Relaxed structures: amorphous SiO2/HfO2 with an oxide layer of 50% Sr and 50% Th

Each slab has the added oxide between SiO2 below and HfO2 above. Learned potentials melted, quenched and relaxed it. DFT then relaxed only its middle, for up to 12 steps.

A slab (Hf24O108Si24Sr4Th4), relaxed in r2SCAN:
164
Lattice="10.5 0 0 0 10.5 0 0 0 29" pbc="T T F"
O 8.869 8.301 5.104
O 10.175 5.834 5.225
O 0.759 0.532 5.362
O 0.396 3.266 5.407
O 6.502 7.397 5.351
O 6.655 10.052 5.354
O 6.299 2.237 5.49
O 8.28 4 5.505
O 0.887 8.255 5.666
Si 7.415 8.677 5.748
Si 10.03 7.358 5.792
Si 9.808 4.388 5.9
O 5.803 4.938 5.903
Si 6.811 3.659 6.097
Si 0.844 1.93 6.212
Si 6.358 0.833 6.335
Si 0.954 9.727 6.347
Si 6.037 6.415 6.546
O 2.39 1.992 6.775
O 2.43 9.941 7.015
O 4.859 0.7 7.051
O 7.738 0.859 7.234
O 4.779 7.23 7.188
O 10.222 1.77 7.412
O 9.678 7.114 7.355
O 7.6 8.695 7.391
O 10.159 9.803 7.369
Si 3.263 0.778 7.486
O 9.866 4.404 7.515
O 6.827 3.411 7.694
O 7.197 6.24 7.705
Si 9.21 0.554 7.881
Si 8.287 7.394 8.123
O 2.878 5.903 8.256
O 4.265 3.652 8.512
Si 3.914 7.117 8.531
O 1.447 3.828 8.699
Si 5.78 4.058 8.938
Si 0.024 4.571 8.944
Si 2.925 4.405 8.971
O 3.404 0.94 9.084
O 5.349 5.767 9.357
O 9.092 0.397 9.497
O 3.404 8.248 9.488
O 0.317 6.048 9.59
O 8.644 7.577 9.68
O 9.446 4.059 10.023
O 6.032 3.138 10.204
O 6.719 0.246 10.629
O 3.005 4.212 10.588
Si 10.059 7.123 10.556
O 0.775 8.236 10.703
Si 8.253 0.673 10.884
Th 4.758 1.278 10.896
Si 2.423 8.415 10.855
Sr 6.632 6.942 11.282
O 8.529 2.197 11.363
O 0.727 2.84 11.392
Si 9.65 3.335 11.463
O 2.772 9.801 11.482
Si 2.149 3.502 11.774
O 2.888 7.144 11.797
O 9.313 6.74 11.91
O 8.813 10.414 12.24
O 2.948 2.228 12.367
O 7.22 4.979 12.401
O 4.767 5.535 12.686
O 5.354 2.871 12.765
O 2.09 4.788 12.789
O 9.694 4.093 12.873
Si 3.201 5.978 12.89
O 4.919 0.122 13.081
Si 5.913 4.334 13.093
Sr 1.375 9.646 13.518
Si 8.532 0.348 13.838
Hf 8.777 5.708 13.79
Hf 3.989 2.021 14.194
O 8.245 1.87 14.292
O 7.276 9.863 14.287
O 3.123 6.595 14.379
Si 5.679 10.214 14.471
O 7.255 6.897 14.573
O 10.228 6.893 14.568
O 9.868 10.379 14.627
O 6.075 4.387 14.703
O 2.533 0.789 14.853
Sr 0.114 2.561 14.897
O 3.18 3.552 15.026
O 5.567 1.181 15.232
O 4.983 9.033 15.334
O 8.762 4.448 15.395
Th 5.222 6.66 15.615
Hf 1.427 6.742 15.693
O 1.798 8.722 15.766
O 0.876 4.615 15.993
Sr 8.831 8.538 16.026
Th 7.049 2.895 16.317
Hf 2.748 3.877 16.946
O 4.842 4.762 16.892
Th 2.814 10.433 16.963
O 7.805 0.916 17.107
O 4.082 1.98 17.174
Hf 9.668 4.962 17.189
O 2.636 5.992 17.222
O 1.482 2.09 17.293
O 0.208 6.988 17.307
O 8.11 6.319 17.439
O 8.772 3.324 17.731
O 5.117 7.274 17.883
O 4.546 10.088 18.463
O 0.868 4.45 18.641
O 2.392 8.491 18.616
O 8.381 9.091 18.596
O 6.011 3.421 18.773
Hf 8.259 0.575 18.923
Hf 4.935 5.095 18.872
Hf 1.42 6.627 18.907
O 3.378 3.689 19.006
Hf 4.709 1.871 19.084
Hf 8.187 7.218 19.2
Hf 1.191 2.499 19.254
Hf 4.242 8.31 19.296
O 10.105 1.222 19.592
O 6.493 0.926 19.736
O 2.792 1.22 19.677
O 9.96 6.444 19.71
O 3.294 6.332 19.764
O 6.472 6.278 19.777
O 1.244 2.389 21.359
O 4.748 2.385 21.359
O 8.252 2.389 21.363
O 1.248 7.64 21.371
O 4.75 7.635 21.368
O 8.255 7.637 21.367
O 1.251 5.113 21.567
O 4.747 5.109 21.557
O 8.253 5.111 21.562
O 1.252 10.36 21.559
O 4.753 10.358 21.553
O 8.256 10.36 21.557
Hf 3.002 0.975 21.839
Hf 6.504 0.976 21.842
Hf 10.003 0.979 21.845
Hf 6.5 6.226 21.848
Hf 3.001 6.227 21.855
Hf 10.002 6.229 21.855
Hf 1.249 3.637 22.949
Hf 4.748 3.637 22.944
Hf 8.25 3.64 22.949
Hf 4.754 8.891 22.949
Hf 8.255 8.892 22.95
Hf 1.253 8.893 22.954
O 2.998 2.344 23.31
O 6.499 2.345 23.315
O 10 2.347 23.32
O 3.002 7.598 23.325
O 6.505 7.596 23.32
O 10.002 7.599 23.329
O 3.002 4.786 23.382
O 6.497 4.786 23.372
O 9.999 4.788 23.381
O 3.005 10.041 23.372
O 6.503 10.038 23.37
O 10.004 10.043 23.377

A slab (Hf24O108Si24Sr4Th4), relaxed in r2SCAN:
164
Lattice="10.5 0 0 0 10.5 0 0 0 29" pbc="T T F"
O 4.819 0.511 5.085
O 2.461 5.691 5.248
O 5.513 8.206 5.237
O 10.147 10.12 5.325
O 2.208 0.648 5.413
O 3.628 3.132 5.439
O 5.112 5.533 5.425
O 7.657 6.452 5.39
O 1.726 8.403 5.352
O 7.354 10.024 5.353
O 10.402 6.494 5.619
Si 5.764 9.775 5.68
Si 3.611 1.467 5.761
Si 6.106 6.777 5.829
Si 1.202 9.896 5.831
Si 3.704 4.766 5.851
Si 1.471 6.856 5.886
Si 8.765 9.824 6.169
Si 8.962 6.721 6.361
O 8.879 8.307 6.765
O 5.441 9.821 7.287
O 8.666 0.412 7.359
O 3.866 1.414 7.362
O 6.324 6.992 7.434
O 1.096 9.805 7.436
O 8.414 3.063 7.507
O 3.632 4.993 7.472
O 1.766 6.825 7.495
O 8.94 5.704 7.64
Si 5.03 0.634 8.178
O 6.371 1.542 8.229
Si 7.987 1.631 8.156
Si 3.048 6.274 8.316
Si 5.553 8.053 8.344
Si 8.961 4.293 8.437
O 4.09 7.516 8.515
O 0.04 3.918 8.797
Si 1.115 10.371 9.023
O 1.068 1.507 9.109
O 7.814 4.465 9.544
O 6.488 8.358 9.542
O 4.565 10.46 9.539
O 8.736 1.546 9.572
O 10.196 9.854 9.741
Si 0.948 2.99 9.822
O 2.487 6.053 9.768
O 2.273 9.747 9.911
O 5.026 4.029 10.008
O 2.453 3.478 10.181
Si 9.128 0.332 10.52
Si 6.61 3.978 10.579
Si 3.688 9.704 10.944
O 7.866 9.955 10.947
O 6.887 2.53 11.085
Si 3.782 3.91 11.075
Si 6.699 8.852 11.095
O 0.102 3.04 11.208
O 3.475 8.053 11.218
Si 2.734 6.628 11.285
O 6.543 5.271 11.57
O 5.377 9.513 11.636
O 9.772 0.709 11.95
O 3.664 5.41 11.863
O 7.416 7.722 11.964
Sr 10.131 8.171 12.017
O 1.347 6.568 12.056
O 3.3 0.172 12.184
O 4.028 3.03 12.375
O 9.059 5.851 12.398
Si 10.253 2.152 12.554
Si 7.483 6.138 12.551
Sr 5.756 1.387 12.693
O 1.111 2.088 13.389
O 9.207 2.964 13.447
Th 0.364 4.968 13.704
O 1.076 9.406 13.747
O 6.437 3.403 13.768
O 6.852 6.121 14.012
Th 2.566 0.667 14.33
Th 4.597 4.631 14.363
O 10.349 7.141 14.363
O 2.226 4.613 14.722
Si 0.418 8.541 14.937
O 4.337 1.863 15.089
Hf 7.811 3.419 15.118
O 7.811 1.4 15.479
O 9.376 4.68 15.456
O 4.268 6.617 15.53
O 9.521 9.24 15.466
Sr 8.189 6.96 15.88
O 4.216 9.748 15.887
O 0.84 0.829 16.073
O 6.133 4.314 16.081
O 1.472 8.313 16.128
Hf 9.244 0.406 16.519
Hf 3.506 7.993 16.608
Th 5.67 0.943 16.835
Sr 0.724 4.617 17.323
O 7.709 10.115 17.552
O 7.697 2.979 17.674
O 9.925 6.797 17.668
O 2.328 2.722 17.809
O 2.197 6.581 17.842
O 7.328 6.135 17.945
Hf 1.325 1.02 18.024
O 2.348 9.691 18.011
Hf 6.306 4.427 18.099
O 10.075 1.975 18.175
O 5.055 2.636 18.191
O 10.236 9.963 18.228
Hf 0.761 8.117 18.355
O 4.353 7.895 18.531
O 5.106 0.102 18.771
O 4.628 4.869 19.143
O 9.821 4.591 19.317
Hf 8.726 2.89 19.423
Hf 3.483 3.01 19.393
Hf 8.739 6.322 19.378
Hf 3.327 6.31 19.47
Hf 3.656 9.647 19.511
Hf 8.483 9.64 19.471
O 9.911 8.043 19.833
O 2.479 1.064 19.867
O 7.349 4.429 19.949
O 2.242 4.568 19.924
O 7.849 1.033 19.981
O 2.172 8.035 20.006
O 7.385 8.076 19.962
O 3.436 2.792 21.588
O 8.689 2.792 21.605
O 3.432 6.29 21.587
O 8.684 6.295 21.605
O 3.438 9.805 21.589
O 8.693 9.802 21.606
O 0.907 2.792 21.792
O 6.163 2.794 21.798
O 0.904 6.291 21.788
O 6.158 6.296 21.791
O 0.91 9.794 21.793
O 6.164 9.797 21.797
Hf 2.024 1.044 22.074
Hf 7.278 1.045 22.091
Hf 2.02 4.542 22.071
Hf 7.274 4.545 22.087
Hf 2.019 8.043 22.07
Hf 7.274 8.045 22.088
Hf 4.684 2.793 23.178
Hf 9.941 2.789 23.188
Hf 4.682 6.293 23.176
Hf 9.938 6.29 23.187
Hf 4.686 9.797 23.176
Hf 9.943 9.792 23.188
O 3.393 1.049 23.549
O 3.389 4.545 23.545
O 3.39 8.046 23.539
O 0.59 1.041 23.609
O 5.833 1.044 23.61
O 8.647 1.044 23.567
O 0.586 4.541 23.606
O 5.829 4.547 23.606
O 8.643 4.543 23.561
O 0.586 8.038 23.604
O 5.829 8.044 23.607
O 8.644 8.044 23.562

A slab (Hf24O108Si24Sr4Th4), relaxed in r2SCAN:
164
Lattice="10.5 0 0 0 10.5 0 0 0 29" pbc="T T F"
O 3.032 5.545 5.024
O 3.666 2.724 5.1
O 1.016 7.548 5.058
O 10.329 9.98 5.249
O 8.821 7.913 5.325
O 6.169 8.656 5.448
O 4.324 0.111 5.485
O 1.853 0.997 5.631
O 9.912 2.078 5.745
O 6.963 6.157 5.688
Si 2.386 6.914 5.705
O 3.54 8.05 5.686
Si 10.304 8.427 5.727
Si 3.625 4.202 5.79
Si 3.38 1.358 5.952
Si 7.364 7.682 5.992
Si 4.714 9.126 6.029
Si 0.332 0.782 6.067
O 7.902 3.769 6.177
O 5.187 4.408 6.157
O 10.488 4.592 6.469
Si 6.7 4.818 6.534
Si 9.413 3.357 6.612
O 2.556 3.998 7.013
O 1.871 6.428 7.189
Si 1.29 4.928 7.425
O 10.494 8.426 7.357
O 3.558 1.579 7.559
O 7.48 7.823 7.591
O 4.841 9.188 7.631
O 0.295 0.471 7.67
O 6.876 0.046 7.801
O 6.757 5.049 8.146
O 9.469 2.91 8.173
Si 10.331 9.633 8.446
Si 7.484 9.161 8.522
Si 5.512 10.237 8.671
O 4.723 3.605 8.773
O 0.851 4.659 8.921
Si 3.957 2.21 8.975
O 8.874 9.632 9.091
Si 10.002 3.841 9.438
Si 5.92 4.507 9.384
O 4.846 0.918 9.541
O 6.311 9.202 9.706
O 0.694 9.214 9.8
O 2.747 2.441 9.976
O 8.997 4.832 10.103
O 5.431 5.827 10.169
O 6.566 3.464 10.42
O 0.244 2.935 10.637
Si 1.785 2.972 11.153
Si 0.48 8.622 11.321
O 1.363 7.207 11.536
O 2.146 4.548 11.578
O 9.402 8.236 11.628
Si 5.512 6.225 11.733
Si 6.431 3.415 12.026
O 6.692 7.326 11.985
O 3.959 6.634 12.095
Si 2.413 6.087 12.212
Sr 9.813 5.019 12.265
O 1.942 1.909 12.376
O 1.006 9.776 12.366
O 7.95 3.236 12.522
O 5.479 2.296 12.626
O 5.865 4.878 12.583
Sr 5.673 10.423 12.637
Si 8.146 7.855 12.695
Si 1.932 0.422 13.146
O 3.409 10.333 13.405
O 7.656 9.153 13.497
O 8.767 6.704 13.614
O 1.958 5.913 13.736
O 9.996 3.124 13.807
Si 8.432 2.757 14.054
O 8.089 1.215 14.297
O 1.438 0.767 14.653
Sr 5.326 2.905 14.977
O 7.569 3.696 15.05
O 5.561 0.391 15.277
Th 1.041 3.144 15.397
Th 0.938 7.139 15.465
O 0.002 5.229 15.687
Th 7.731 9.966 15.689
Sr 8.046 5.925 15.826
Th 3.438 0.068 16.009
O 3.189 2.64 16.087
O 6.575 8.174 16.248
O 9.656 8.24 16.232
O 2.687 8.399 16.21
O 9.975 2.169 16.435
O 1.987 0.971 17.704
O 1.186 6.646 17.765
O 4.774 1.505 17.985
O 7.881 1.555 18.017
O 1.129 3.723 18
O 4.565 6.831 18.021
O 4.488 9.4 17.989
O 4.719 4.038 18.078
O 7.979 4.124 18.07
O 8.058 6.854 18.092
O 8.092 9.423 18.053
Hf 9.602 2.804 18.224
Hf 3.013 2.712 18.295
Hf 2.839 7.98 18.331
Hf 6.264 7.998 18.256
O 1.047 9.127 18.279
Hf 9.773 8.092 18.366
Hf 6.334 2.763 18.594
Hf 1.264 0.174 19.526
O 9.997 1.266 19.462
Hf 1.108 5.31 19.48
Hf 4.625 0.175 19.619
Hf 8.107 0.192 19.613
Hf 4.575 5.458 19.573
Hf 8.103 5.485 19.62
O 9.943 6.546 19.712
O 2.767 6.535 19.787
O 6.317 6.555 19.805
O 2.948 1.394 19.917
O 6.345 1.353 20.023
O 2.862 4.046 19.961
O 9.838 4.049 19.981
O 2.92 9.296 20.016
O 6.337 9.31 19.952
O 6.368 4.071 20.105
O 9.714 9.304 20.059
O 1.097 5.196 21.704
O 4.607 5.195 21.7
O 8.103 5.195 21.704
O 1.101 10.449 21.704
O 8.111 10.445 21.708
O 4.608 10.45 21.699
O 1.102 2.671 21.893
O 4.604 2.674 21.893
O 8.102 2.667 21.893
O 1.106 7.924 21.895
O 4.61 7.926 21.884
O 8.112 7.92 21.895
Hf 2.852 3.792 22.186
Hf 6.356 3.792 22.187
Hf 9.851 3.79 22.186
Hf 2.859 9.043 22.182
Hf 6.362 9.043 22.182
Hf 9.858 9.043 22.193
Hf 1.104 1.207 23.285
Hf 4.606 1.208 23.282
Hf 8.104 1.206 23.288
Hf 1.103 6.457 23.285
Hf 4.606 6.46 23.277
Hf 8.105 6.455 23.286
O 2.853 5.171 23.65
O 2.86 10.419 23.65
O 2.853 2.36 23.713
O 6.354 2.361 23.717
O 9.852 2.359 23.713
O 6.356 5.17 23.656
O 9.853 5.166 23.656
O 2.859 7.61 23.707
O 6.354 7.611 23.708
O 9.856 7.608 23.721
O 6.356 10.419 23.651
O 9.859 10.418 23.665

A slab (Hf24O108Si24Sr4Th4), relaxed in r2SCAN:
164
Lattice="10.5 0 0 0 10.5 0 0 0 30" pbc="T T F"
O 9.397 2.346 5.494
O 0.727 4.237 5.528
O 8.346 4.826 5.501
Si 9.644 3.925 5.896
O 1.41 1.772 5.964
O 10.32 10.194 5.985
O 6.551 6.678 6.108
O 3.377 3.662 6.171
Si 10.37 1.303 6.28
Si 1.814 3.294 6.374
O 2.364 9.515 6.489
Si 7.235 5.285 6.618
O 4.699 8.564 6.713
O 6.019 4.172 6.763
Si 0.819 9.331 6.94
O 4.219 6.012 7.032
Si 5.361 7.169 7.1
Si 4.443 4.417 7.155
O 0.429 7.787 7.268
O 9.6 4.135 7.483
Si 3.451 9.07 7.617
O 9.992 1.498 7.862
O 1.483 3.366 7.972
O 7.773 5.666 8.127
O 6.805 10.477 8.091
O 0.869 9.965 8.44
O 2.749 7.837 8.455
Si 0.24 4.218 8.601
Si 1.226 7.245 8.617
O 5.928 7.349 8.627
O 4.053 10.207 8.62
O 4.112 3.984 8.68
O 0.948 5.666 8.713
O 8.24 8.264 8.959
Si 5.522 0.202 9.116
Si 10.428 0.563 9.115
Si 7.415 6.892 9.103
Si 7.712 9.759 9.286
O 5.264 1.722 9.501
O 9.014 0.062 9.731
Si 5.195 3.306 9.757
O 6.76 3.781 9.796
O 9.641 4.104 9.815
O 0.755 7.667 10.133
O 0.679 1.412 10.26
O 6.377 9.849 10.309
Si 8.119 4.498 10.382
O 7.69 6.11 10.484
O 4.446 3.612 11.142
Si 0.099 7.525 11.698
O 9.181 8.204 11.801
Si 0.993 1.736 11.856
O 8.423 4.093 11.902
O 2.639 1.792 11.958
O 0.029 5.811 11.985
O 0.492 3.265 12.214
Sr 2.879 6.28 12.337
Si 3.913 2.684 12.381
Si 9.899 4.418 12.53
O 0.325 0.671 12.811
O 1.221 7.89 12.783
O 5.155 1.781 12.871
Sr 7.204 8.409 12.922
O 5.089 6.692 13.147
O 3.396 3.885 13.351
O 7.317 0.29 13.695
O 7.347 2.898 13.935
Si 6.391 1.576 13.964
O 9.507 4.544 14.133
O 7.191 5.548 14.236
Si 5.706 6.147 14.512
Th 9.645 0.154 14.703
Si 7.974 4.178 14.706
O 2.476 5.836 14.781
Si 3.298 4.48 14.878
O 8.8 8.54 14.971
O 10.154 2.179 15.343
O 4.882 4.892 15.28
O 5.633 1.57 15.392
Sr 0.089 6.64 15.378
O 5.796 7.384 15.551
O 3.043 3.224 15.846
O 7.758 3.935 16.282
O 1 0.008 16.362
Sr 3.632 8.261 16.528
O 8.413 0.097 16.766
Th 0.987 2.487 16.922
O 0.861 4.771 16.929
Th 7.483 8.349 16.879
Th 5.287 2.973 16.974
O 8.626 6.43 16.96
O 5.445 9.626 17.248
O 1.22 7.656 17.554
Hf 8.57 4.808 18.144
O 9.528 3.003 18.199
Hf 0.99 9.607 18.181
O 3.794 1.782 18.381
O 3.588 4.402 18.355
O 6.511 4.356 18.521
Hf 1.628 5.666 18.513
O 6.613 1.694 18.572
O 6.379 7.045 18.643
O 3.041 9.65 18.593
Hf 8.512 0.542 18.668
O 3.438 6.909 18.681
O 0.082 0.947 18.821
O 9.521 8.996 18.768
Hf 4.987 0.089 18.91
O 10.147 5.899 19.097
Hf 4.983 5.602 19.205
O 7.098 9.722 19.294
O 1.414 3.776 19.492
Hf 3.273 2.788 20.14
Hf 10.307 2.639 20.182
O 8.452 4.033 20.213
Hf 10.199 7.604 20.187
Hf 3.048 8.225 20.239
O 1.203 9.062 20.222
Hf 6.752 2.956 20.278
Hf 6.575 8.101 20.337
O 4.825 9.243 20.408
O 4.956 4.034 20.54
O 8.474 1.48 20.613
O 1.591 6.617 20.628
O 4.948 1.481 20.69
O 1.585 1.685 20.787
O 4.955 6.776 20.816
O 8.343 7.122 20.758
O 3.211 2.697 22.363
O 6.712 2.699 22.364
O 10.205 2.701 22.366
O 3.211 7.949 22.375
O 6.712 7.951 22.377
O 10.204 7.952 22.378
O 3.213 0.17 22.561
O 6.714 0.171 22.564
O 10.212 0.172 22.564
O 3.213 5.423 22.567
O 6.715 5.424 22.569
O 10.214 5.425 22.571
Hf 1.463 1.286 22.846
Hf 4.965 1.285 22.847
Hf 8.462 1.289 22.849
Hf 1.463 6.538 22.861
Hf 4.965 6.537 22.86
Hf 8.463 6.541 22.864
Hf 3.213 3.948 23.949
Hf 6.714 3.948 23.952
Hf 10.213 3.949 23.953
Hf 3.213 9.204 23.956
Hf 6.713 9.203 23.958
Hf 10.212 9.205 23.959
O 1.462 2.655 24.317
O 4.963 2.654 24.319
O 8.461 2.656 24.324
O 1.46 7.909 24.331
O 4.962 7.908 24.332
O 8.46 7.909 24.339
O 1.467 5.096 24.383
O 4.963 5.095 24.382
O 8.465 5.097 24.384
O 1.464 10.351 24.378
O 4.962 10.351 24.378
O 8.463 10.352 24.38

A slab (Hf24O108Si24Sr4Th4), relaxed in r2SCAN:
164
Lattice="10.5 0 0 0 10.5 0 0 0 29" pbc="T T F"
O 6.332 1.3 5.14
O 9.19 0.723 5.161
O 3.861 0.31 5.304
O 1.359 10.039 5.387
O 3.289 8.157 5.567
O 3.444 5.372 5.72
Si 7.74 1.018 5.915
Si 2.856 9.693 5.95
Si 10.483 0.13 6.032
Si 4.929 1.329 5.994
O 4.402 2.863 6.074
Si 3.821 6.833 6.346
O 5.456 6.79 6.363
O 7.414 4.981 6.633
O 1.947 3.514 6.719
Si 3.469 4.04 6.669
O 8.003 7.577 6.729
O 7.447 10.14 6.696
O 0.426 1.409 6.902
O 7.867 2.301 6.901
O 9.841 3.925 6.867
O 9.927 9.384 6.905
Si 6.879 6.454 7.058
Si 0.567 2.962 7.293
Si 8.284 3.799 7.329
Si 8.409 9.022 7.334
O 5.157 0.792 7.528
O 3.045 9.826 7.58
O 3.082 6.84 7.825
O 3.98 4.497 8.174
O 5.314 8.679 8.348
Si 4.472 10.071 8.353
O 6.716 6.516 8.677
O 0.556 2.949 8.912
O 8.104 3.951 8.921
O 8.279 9.181 8.926
Si 3.365 5.733 8.958
Si 5.664 7.514 9.582
O 2.018 5.271 9.742
O 4.233 0.159 9.853
O 4.578 6.19 9.916
Si 0.901 4.087 10.053
Si 8.702 3.821 10.411
O 10.023 4.857 10.432
Si 8.056 8.95 10.521
O 6.841 7.887 10.705
O 4.456 8.272 10.837
O 9.127 2.407 10.946
Si 4.124 9.783 11.204
O 7.53 10.368 11.239
O 1.499 3.294 11.316
O 9.414 8.631 11.272
O 7.56 4.457 11.417
Sr 10.396 0.588 11.646
O 2.62 9.94 11.823
O 6.418 2.086 12.194
Sr 4.226 6.034 12.341
Si 6.636 0.496 12.432
O 5.127 10.308 12.408
Si 6.952 3.559 12.611
Si 1.435 3.4 12.953
Sr 10.2 7.246 12.968
O 5.771 4.389 13.311
O 2.83 4.076 13.409
O 0.187 4.453 13.396
Si 2.198 9.548 13.366
O 0.981 1.97 13.464
O 0.636 9.433 13.469
O 2.881 8.004 13.589
O 8.183 3.234 13.71
O 7.127 0.202 13.953
Si 9.373 4.234 14.336
O 8.697 5.721 14.335
O 2.959 0.035 14.397
O 4.078 6.201 14.955
Si 2.897 7.271 15.103
Th 4.394 3.844 15.238
O 1.394 6.627 15.3
Th 4.95 10.034 15.306
O 5.448 1.686 15.464
Sr 1.222 1.362 15.757
Th 7.754 1.792 15.776
O 9.577 3.451 15.76
O 9.499 0.479 16.023
O 9.796 8.125 15.991
O 6.25 8.385 16.143
O 3.107 8.48 16.137
O 6.471 4.207 16.215
Th 7.553 6.419 16.181
O 2.665 3.281 16.355
Si 0.318 6.956 16.496
O 9.771 5.788 16.828
Hf 9.465 9.611 17.433
O 7.536 0.045 17.604
O 4.497 10.231 17.672
O 1.123 7.473 17.825
O 1.007 10.129 17.769
O 4.417 4.977 17.932
O 7.974 2.635 17.989
O 8.005 7.923 18.038
O 0.792 2.389 18.053
O 4.58 2.49 18.132
Hf 9.809 3.938 18.129
O 1.115 4.877 18.116
O 7.785 5.231 18.073
Hf 2.735 8.929 18.228
O 4.507 7.769 18.268
Hf 6.182 8.986 18.344
Hf 2.741 3.706 18.366
Hf 6.167 3.886 18.414
O 9.549 10.479 19.335
Hf 0.868 1.028 19.499
Hf 4.456 1.087 19.53
Hf 7.922 1.221 19.54
Hf 0.969 6.312 19.625
Hf 4.437 6.297 19.617
Hf 8.09 6.542 19.65
O 2.738 10.451 19.597
O 9.701 5.159 19.72
O 6.175 10.47 19.757
O 2.755 5.195 19.904
O 6.146 5.233 19.891
O 2.677 2.422 19.98
O 6.273 2.515 20.02
O 9.659 2.452 20.003
O 2.585 7.763 19.961
O 6.329 7.771 20.029
O 9.787 7.646 20.06
O 0.965 1.326 21.683
O 4.461 1.327 21.685
O 7.963 1.326 21.685
O 0.965 6.577 21.688
O 4.462 6.576 21.689
O 7.96 6.578 21.689
O 0.962 3.848 21.876
O 4.462 3.848 21.881
O 7.963 3.848 21.879
O 0.962 9.097 21.879
O 4.465 9.1 21.878
O 7.961 9.098 21.882
Hf 2.712 2.73 22.169
Hf 6.212 2.731 22.169
Hf 9.712 2.73 22.169
Hf 2.713 7.98 22.172
Hf 6.211 7.979 22.175
Hf 9.712 7.98 22.173
Hf 0.963 0.065 23.265
Hf 4.464 0.065 23.267
Hf 7.963 0.063 23.268
Hf 0.963 5.313 23.267
Hf 4.462 5.314 23.27
Hf 7.962 5.314 23.268
O 6.213 1.348 23.636
O 9.712 1.35 23.638
O 2.711 1.354 23.642
O 2.712 6.604 23.644
O 6.209 6.599 23.644
O 9.713 6.601 23.642
O 2.71 4.162 23.696
O 6.213 4.159 23.698
O 9.713 4.16 23.696
O 2.714 9.414 23.695
O 6.212 9.408 23.703
O 9.713 9.41 23.699

A slab (Hf24O108Si24Sr4Th4), relaxed in r2SCAN:
164
Lattice="10.5 0 0 0 10.5 0 0 0 29" pbc="T T F"
O 3.067 4.83 5.048
O 4.667 7.1 5.117
O 5.625 4.54 5.168
O 2.52 8.545 5.244
O 5.421 1.825 5.429
O 1.335 2.779 5.458
O 0.708 10.421 5.501
Si 4.436 5.567 5.562
O 0.04 7.7 5.578
O 4.965 9.688 5.561
O 9.241 5.176 5.689
O 3.071 0.876 5.95
O 7.597 3.036 5.927
Si 4.02 8.399 5.853
Si 5.995 3.208 6.033
Si 1.106 8.886 5.961
Si 1.522 1.25 6.064
Si 2.011 4.146 6.09
Si 4.64 0.647 6.195
Si 10.241 6.297 6.356
O 1.077 5.396 6.544
Si 8.636 4.002 6.658
O 4.352 5.691 7.183
O 9.753 3.099 7.399
O 2.792 3.655 7.444
O 3.855 8.33 7.482
O 1.115 1.322 7.609
O 5.402 3.393 7.558
O 1.316 8.785 7.588
O 5.012 0.699 7.779
O 7.817 4.798 7.814
O 9.558 6.74 7.776
Si 4.153 4.334 8.042
Si 10.461 2.067 8.417
Si 2.661 8.774 8.505
Si 8.626 5.834 8.744
O 3.002 10.315 9.07
O 9.433 1.103 9.183
Si 4.446 0.56 9.28
O 0.895 2.809 9.517
O 3.889 4.432 9.599
O 7.489 6.627 9.588
O 2.107 7.955 9.726
Sr 10.482 9.381 9.714
O 4.611 2.059 9.917
O 9.553 5.15 9.918
O 4.845 6.786 10.299
O 5.286 10.177 10.352
O 6.242 4.402 10.488
Si 4.82 3.545 10.578
Si 6.238 6.16 10.579
Sr 8.022 2.281 10.907
Si 1.237 3.111 11.057
O 1.86 4.51 11.321
Si 9.768 4.898 11.533
Sr 2.827 6.622 11.541
O 1.913 1.767 11.726
O 10.212 3.312 11.713
Si 5.484 0.058 11.945
O 0.612 9.375 11.873
O 4.377 3.448 12.089
O 6.646 6.685 12.094
O 6.324 1.365 12.165
O 8.258 4.674 12.161
O 10.405 6.089 12.396
O 3.953 0.166 12.638
O 6.22 9.265 12.613
Si 2.717 1.196 13.009
Si 6.152 7.756 13.188
Si 0.695 9.42 13.43
Si 7.644 4.204 13.586
O 6.062 4.427 13.629
Si 4.515 3.67 13.742
O 1.719 0.207 13.934
O 8.127 2.684 13.869
O 4.652 7.56 13.854
O 3.275 2.371 14.022
O 3.506 4.964 14.059
O 1.575 8.158 14.087
O 9.759 9.312 14.163
O 7.144 7.617 14.465
Th 10.397 6.351 14.632
O 8.374 4.957 14.872
O 0.433 3.875 15.085
Th 3.5 9.02 15.183
O 4.857 3.258 15.302
Hf 2.504 4.008 15.546
O 5.389 10.157 15.524
Hf 9.138 2.968 15.588
Th 7.999 9.411 15.581
O 1.786 5.998 15.795
O 9.019 1.047 15.897
Sr 5.586 5.887 15.917
O 9.607 7.611 16.332
O 2.786 2.309 16.738
Th 5.237 1.534 16.811
O 3.486 7.748 17.026
O 7.629 2.848 17.167
O 3.378 4.818 17.353
O 7.251 8.093 17.35
O 3.341 10.454 17.446
O 7.153 0.163 17.64
O 10.498 2.627 17.562
O 7.174 5.38 17.627
Hf 2.048 6.398 17.748
O 0.064 10.498 17.724
O 0.062 5.531 17.764
Hf 8.682 6.634 17.895
Hf 1.685 1.284 17.999
Hf 8.825 1.321 18.045
O 5.267 2.84 18.637
O 1.702 8.07 18.883
Hf 7.058 4.027 19.051
Hf 3.686 9.16 19.089
Hf 6.889 9.187 19.11
Hf 0.038 4.018 19.172
Hf 3.702 3.99 19.22
O 5.279 8.047 19.208
O 1.895 2.799 19.297
O 8.935 8.054 19.291
Hf 0.082 9.213 19.269
O 8.811 2.829 19.448
O 5.249 0.029 19.549
O 1.949 5.34 19.573
O 8.819 5.319 19.62
O 1.845 0.039 19.657
O 8.845 0.054 19.675
O 5.309 5.133 19.689
O 0.083 4.133 21.281
O 3.58 4.131 21.283
O 7.08 4.132 21.281
O 0.082 9.383 21.28
O 3.581 9.381 21.281
O 7.082 9.382 21.278
O 0.083 1.41 21.474
O 3.583 1.409 21.475
O 7.082 1.408 21.474
O 0.083 6.659 21.475
O 3.582 6.657 21.478
O 7.083 6.658 21.474
Hf 1.832 0.296 21.765
Hf 5.332 0.295 21.764
Hf 8.833 0.296 21.763
Hf 1.831 5.545 21.767
Hf 5.332 5.545 21.766
Hf 8.833 5.545 21.765
Hf 0.083 2.881 22.864
Hf 3.583 2.88 22.865
Hf 7.082 2.88 22.864
Hf 0.083 8.132 22.864
Hf 3.583 8.131 22.865
Hf 7.083 8.131 22.862
O 1.829 4.176 23.241
O 5.332 4.177 23.24
O 8.832 4.174 23.238
O 1.83 9.426 23.238
O 5.333 9.426 23.237
O 8.831 9.425 23.235
O 1.833 1.734 23.289
O 5.332 1.735 23.289
O 8.832 1.734 23.288
O 1.832 6.984 23.29
O 5.334 6.986 23.288
O 8.832 6.984 23.289
